Relaxed structures: amorphous Sm0.9Nb0.1O1.6 on 4H-SiC

The learned potential PET-MAD made the insulator by melting and quenching. DFT then relaxed each cell, the stacks only partly.

A periodic stack with two interfaces, and hydrogen caps where the channel is cut (C120H24Nb3O66Si120Sm31), relaxed in r2SCAN:
364
Lattice="9.2284 5.328 0 -9.2284 5.328 0 0 0 44.8409" pbc="T T T"
Si -3.097 5.313 0.023
Si -0.01 5.305 0.027
Si 3.078 5.306 0.014
Si 1.498 8.007 -0.001
Si -1.571 2.667 0.105
Si -9.219 5.321 0.068
Si 6.2 5.348 0.062
Si 4.601 7.931 0.095
Si -1.547 7.999 0.065
C -6.155 7.096 0.517
C -0.01 1.773 0.632
C -7.684 4.436 0.647
C 1.534 4.429 0.63
C 4.628 4.443 0.62
C -3.09 7.102 0.614
C -0.015 7.086 0.623
C 3.025 7.087 0.635
C -4.61 4.409 0.657
C -1.549 4.451 0.658
C 6.156 7.098 0.71
C -1.514 9.76 0.681
Si 0 1.774 2.525
Si 3.076 1.776 2.473
Si -4.613 4.435 2.527
Si -1.541 4.445 2.533
Si 1.538 4.436 2.517
Si 4.616 4.438 2.509
Si -3.081 7.104 2.511
Si -0.001 7.098 2.519
Si 3.061 7.1 2.519
Si -1.533 9.766 2.543
Si 1.542 9.764 2.525
Si -3.074 1.775 2.555
C -1.538 0.888 3.142
C 1.538 0.888 3.142
C -6.152 3.552 3.142
C -3.076 3.552 3.142
C 0 3.552 3.142
C 3.076 3.552 3.142
C 6.152 3.552 3.142
C -4.614 6.216 3.142
C -1.538 6.216 3.142
C 1.538 6.216 3.142
C 4.614 6.216 3.142
C 0 8.88 3.142
Si -1.538 0.888 5.036
Si 1.538 0.888 5.036
Si -6.152 3.552 5.036
Si -3.076 3.552 5.036
Si 0 3.552 5.036
Si 3.076 3.552 5.036
Si 6.152 3.552 5.036
Si -4.614 6.216 5.036
Si -1.538 6.216 5.036
Si 1.538 6.216 5.036
Si 4.614 6.216 5.036
Si 0 8.88 5.036
C -3.076 1.776 5.666
C 0 1.776 5.666
C 3.076 1.776 5.666
C -7.69 4.44 5.666
C -4.614 4.44 5.666
C -1.538 4.44 5.666
C 1.538 4.44 5.666
C 4.614 4.44 5.666
C 7.69 4.44 5.666
C -3.076 7.104 5.666
C 0 7.104 5.666
C 3.076 7.104 5.666
Si -3.076 1.776 7.554
Si 0 1.776 7.554
Si 3.076 1.776 7.554
Si -7.69 4.44 7.554
Si -4.614 4.44 7.554
Si -1.538 4.44 7.554
Si 1.538 4.44 7.554
Si 4.614 4.44 7.554
Si 7.69 4.44 7.554
Si -3.076 7.104 7.554
Si 0 7.104 7.554
Si 3.076 7.104 7.554
C 0 0 8.178
C -4.614 2.664 8.178
C -1.538 2.664 8.178
C 1.538 2.664 8.178
C 4.614 2.664 8.178
C -6.152 5.328 8.178
C -3.076 5.328 8.178
C 0 5.328 8.178
C 3.076 5.328 8.178
C 6.152 5.328 8.178
C -1.538 7.992 8.178
C 1.538 7.992 8.178
Si 0 0 10.071
Si -4.614 2.664 10.071
Si -1.538 2.664 10.071
Si 1.538 2.664 10.071
Si 4.614 2.664 10.071
Si -6.152 5.328 10.071
Si -3.076 5.328 10.071
Si 0 5.328 10.071
Si 3.076 5.328 10.071
Si 6.152 5.328 10.071
Si -1.538 7.992 10.071
Si 1.538 7.992 10.071
C -3.076 1.776 10.702
C 0 1.776 10.702
C 3.076 1.776 10.702
C -7.69 4.44 10.702
C -4.614 4.44 10.702
C -1.538 4.44 10.702
C 1.538 4.44 10.702
C 4.614 4.44 10.702
C 7.69 4.44 10.702
C -3.076 7.104 10.702
C 0 7.104 10.702
C 3.076 7.104 10.702
H -3.076 1.776 11.772
H 0 1.776 11.772
H 3.076 1.776 11.772
H -7.69 4.44 11.772
H -4.614 4.44 11.772
H -1.538 4.44 11.772
H 1.538 4.44 11.772
H 4.614 4.44 11.772
H 7.69 4.44 11.772
H -3.076 7.104 11.772
H 0 7.104 11.772
H 3.076 7.104 11.772
H -3.076 1.776 15.632
H 0 1.776 15.632
H 3.076 1.776 15.632
H -7.69 4.44 15.632
H -4.614 4.44 15.632
H -1.538 4.44 15.632
H 1.538 4.44 15.632
H 4.614 4.44 15.632
H 7.69 4.44 15.632
H -3.076 7.104 15.632
H 0 7.104 15.632
H 3.076 7.104 15.632
C -3.076 1.776 16.702
C 0 1.776 16.702
C 3.076 1.776 16.702
C -7.69 4.44 16.702
C -4.614 4.44 16.702
C -1.538 4.44 16.702
C 1.538 4.44 16.702
C 4.614 4.44 16.702
C 7.69 4.44 16.702
C -3.076 7.104 16.702
C 0 7.104 16.702
C 3.076 7.104 16.702
Si 0 0 17.333
Si -4.614 2.664 17.333
Si -1.538 2.664 17.333
Si 1.538 2.664 17.333
Si 4.614 2.664 17.333
Si -6.152 5.328 17.333
Si -3.076 5.328 17.333
Si 0 5.328 17.333
Si 3.076 5.328 17.333
Si 6.152 5.328 17.333
Si -1.538 7.992 17.333
Si 1.538 7.992 17.333
C 0 0 19.227
C -4.614 2.664 19.227
C -1.538 2.664 19.227
C 1.538 2.664 19.227
C 4.614 2.664 19.227
C -6.152 5.328 19.227
C -3.076 5.328 19.227
C 0 5.328 19.227
C 3.076 5.328 19.227
C 6.152 5.328 19.227
C -1.538 7.992 19.227
C 1.538 7.992 19.227
Si -3.076 1.776 19.85
Si 0 1.776 19.85
Si 3.076 1.776 19.85
Si -7.69 4.44 19.85
Si -4.614 4.44 19.85
Si -1.538 4.44 19.85
Si 1.538 4.44 19.85
Si 4.614 4.44 19.85
Si 7.69 4.44 19.85
Si -3.076 7.104 19.85
Si 0 7.104 19.85
Si 3.076 7.104 19.85
C -3.076 1.776 21.738
C 0 1.776 21.738
C 3.076 1.776 21.738
C -7.69 4.44 21.738
C -4.614 4.44 21.738
C -1.538 4.44 21.738
C 1.538 4.44 21.738
C 4.614 4.44 21.738
C 7.69 4.44 21.738
C -3.076 7.104 21.738
C 0 7.104 21.738
C 3.076 7.104 21.738
Si -1.538 0.888 22.369
Si 1.538 0.888 22.369
Si -6.152 3.552 22.369
Si -3.076 3.552 22.369
Si 0 3.552 22.369
Si 3.076 3.552 22.369
Si 6.152 3.552 22.369
Si -4.614 6.216 22.369
Si -1.538 6.216 22.369
Si 1.538 6.216 22.369
Si 4.614 6.216 22.369
Si 0 8.88 22.369
C -1.538 0.888 24.262
C 1.538 0.888 24.262
C -6.152 3.552 24.262
C -3.076 3.552 24.262
C 0 3.552 24.262
C 3.076 3.552 24.262
C 6.152 3.552 24.262
C -4.614 6.216 24.262
C -1.538 6.216 24.262
C 1.538 6.216 24.262
C 4.614 6.216 24.262
C 0 8.88 24.262
Si -0.004 1.773 24.865
Si 3.064 1.78 24.88
Si -4.607 4.441 24.924
Si -1.52 4.438 24.886
Si 1.545 4.445 24.859
Si 4.617 4.427 24.889
Si 7.695 4.442 24.895
Si -3.075 7.101 24.884
Si 0 7.112 24.876
Si 3.074 7.107 24.911
Si 6.142 7.098 24.881
Si 1.533 9.767 24.877
C -0.021 1.78 26.721
C -7.7 4.446 26.744
C 1.572 4.472 26.709
C -0.005 7.14 26.737
C 3.023 1.787 26.755
C -1.462 4.427 26.774
C 4.63 4.389 26.773
C 7.705 4.45 26.787
C -3.073 7.088 26.758
C 3.068 7.112 26.828
C 6.118 7.083 26.754
C -4.586 4.454 26.873
Si -1.566 2.619 27.335
Si 1.471 2.726 27.333
Si 0.09 5.396 27.348
Si 0.017 0.039 27.385
Si -6.2 5.348 27.359
Si -2.952 5.34 27.407
Si 3.112 5.301 27.367
Si 6.149 5.302 27.379
Si -4.638 7.909 27.393
Si -1.555 7.986 27.386
Si 1.506 8.03 27.414
Si 4.619 7.967 27.469
O 1.208 2.892 28.936
O 0.093 0.134 29.036
O -1.698 2.521 28.96
O 3.207 5.242 29.002
O -2.672 5.291 29.032
O 6.109 5.264 29.024
O -6.321 5.38 28.99
O 0.323 5.556 28.973
O -4.725 7.691 29.016
O -1.596 7.968 29.005
O 4.666 7.948 29.139
O 1.398 8.12 29.061
Sm -4.493 4.705 30.071
Sm -0.706 4.072 30.188
Sm -0.504 9.169 30.317
Sm 1.821 1.461 30.422
Sm 4.598 4.022 30.386
Sm 2.014 6.479 30.406
Sm 6.329 6.82 30.594
O 2.588 3.46 31.327
O -0.369 1.811 31.394
O -2.748 3.726 31.467
O 6.698 4.252 31.554
O 4.138 6.297 31.561
O -5.632 5.656 31.749
O 0.301 5.436 31.934
O 1.234 8.487 31.974
Sm 1.716 3.907 33.2
Sm -6.776 4.732 33.303
Sm 0.078 7.183 33.381
Sm -0.605 1.288 33.496
Sm -2.663 4.441 33.475
Sm 6.368 3.962 33.716
O 6.384 6.246 33.706
O 1.71 1.565 33.765
Sm 4.192 6.622 33.751
O -2.204 6.657 33.905
O -0.53 9.638 33.947
O -4.737 3.669 34.005
O 4.04 4.182 34.077
O 1.92 6.131 34.095
O -0.613 3.575 34.247
O -7.023 4.414 35.684
Sm 3.709 2.777 35.795
O -0.031 7.473 35.924
O -0.552 1.433 35.965
O -3.142 8.633 36.099
Sm 0.094 9.767 36.081
Nb -0.54 3.272 36.215
O 1.396 3.701 36.184
O -2.405 4.064 36.171
Sm -2.214 6.57 36.198
Sm -4.951 3.941 36.258
Sm 1.711 6.09 36.311
O 3.78 7.019 36.375
O -4.568 6.204 36.577
O -0.392 5.202 37.445
O 3.73 3.592 37.867
O -0.603 2.757 38.206
O -0.728 9.337 38.17
Sm 6.1 3.89 38.405
O -4.421 3.801 38.594
O 1.932 6.346 38.641
O -2.445 6.693 38.669
Sm 4.218 6.937 38.705
Sm 1.521 3.746 38.759
Sm -2.223 4.315 38.767
O 6.28 6.035 38.887
Sm -5.09 6.655 38.917
Sm -0.155 7.248 38.853
O 1.977 1.62 39.344
Sm -0.635 0.668 39.414
O 5.041 3.124 40.254
O 0.844 4.524 40.734
O 0.94 9.897 40.749
O 7.472 4.4 40.932
O -4.89 5.848 40.913
O 3.866 6.796 40.881
O -2.029 4.213 40.98
O -0.311 7.356 41.025
O -0.128 1.99 41.108
Sm -7.171 6.38 41.747
Sm -2.979 7.027 41.731
Sm 1.764 6.36 41.788
Sm -4.359 3.85 41.852
Sm 4.95 4.926 41.861
Nb -0.443 3.601 41.991
Nb -0.311 9.151 41.971
O 4.764 2.786 43.111
O 1.32 2.724 43.155
O -6.073 5.067 43.195
O 0.015 5.193 43.197
O 3.084 5.237 43.208
O -3.165 5.314 43.223
O 1.295 8.066 43.184
O 0.093 10.573 43.24
O -1.554 2.817 43.305
O 6.38 5.41 43.311
O 4.597 7.735 43.349
O -1.533 8.092 43.253
Si 1.503 2.677 44.805
Si 4.634 2.687 44.765
Si -6.129 5.261 44.822
